Relaxed surfaces of TlW2O6 (Cmmm)

Miller indices refer to the conventional cell with roughly a = 3.7 Å, b = 18.2 Å, c = 3.8 Å. A slab's termination, or an adsorbate's site, needn't be the most stable one. Unless it was free, the lattice is the bulk crystal's, which may come from another functional.

A (010) slab (24 O, 4 Tl and 8 W atoms), relaxed in r2SCAN with the first 18 atoms held:
36
Lattice="5.3282 0 0 0.092 5.3274 0 0 0 33.2827" pbc="T T F"
O 0 0 12.88
O 2.71 2.664 12.88
O 2.664 0 13.31
O 0.046 2.664 13.31
W 4.019 1.332 13.428
W 1.401 3.996 13.428
O 4.019 1.332 15.18
O 1.401 3.996 15.18
Tl 1.355 1.332 16.641
Tl 4.065 3.996 16.641
O 4.019 1.332 18.103
O 1.401 3.996 18.103
W 4.019 1.332 19.855
W 1.401 3.996 19.855
O 2.664 0 19.973
O 0.046 2.664 19.973
O 0 0 20.402
O 2.71 2.664 20.402
Tl 2.664 0 7.982
O 0 0 8.835
O 2.71 2.664 8.835
W 0 0 10.583
W 2.71 2.664 10.583
O 1.419 1.267 10.703
O 4.001 4.061 10.703
O 4.072 1.384 11.127
O 1.348 3.944 11.127
O 4.072 1.384 22.156
O 1.348 3.944 22.156
O 1.419 1.267 22.579
O 4.001 4.061 22.579
W 0 0 22.7
W 2.71 2.664 22.7
O 0 0 24.447
O 2.71 2.664 24.447
Tl 2.664 0 25.301

A (010) slab (12 O, 2 Tl and 4 W atoms), relaxed in r2SCAN with the first 8 atoms held:
18
Lattice="3.735 0 0 0 3.8 0 0 0 31.8216" pbc="T T F"
O 0 0 12.88
O 1.867 1.9 13.31
W 1.867 0 13.428
O 1.867 0 15.18
Tl 0 1.9 16.641
O 1.867 0 18.103
W 1.867 0 19.855
O 1.867 1.9 19.973
Tl 1.867 1.9 7.889
O 0 0 8.807
W 0 0 10.621
O 0 1.9 10.635
O 1.867 0 11.139
O 0 0 20.289
O 1.867 0 22.141
O 0 1.9 22.486
W 0 0 22.755
O 0 0 24.432
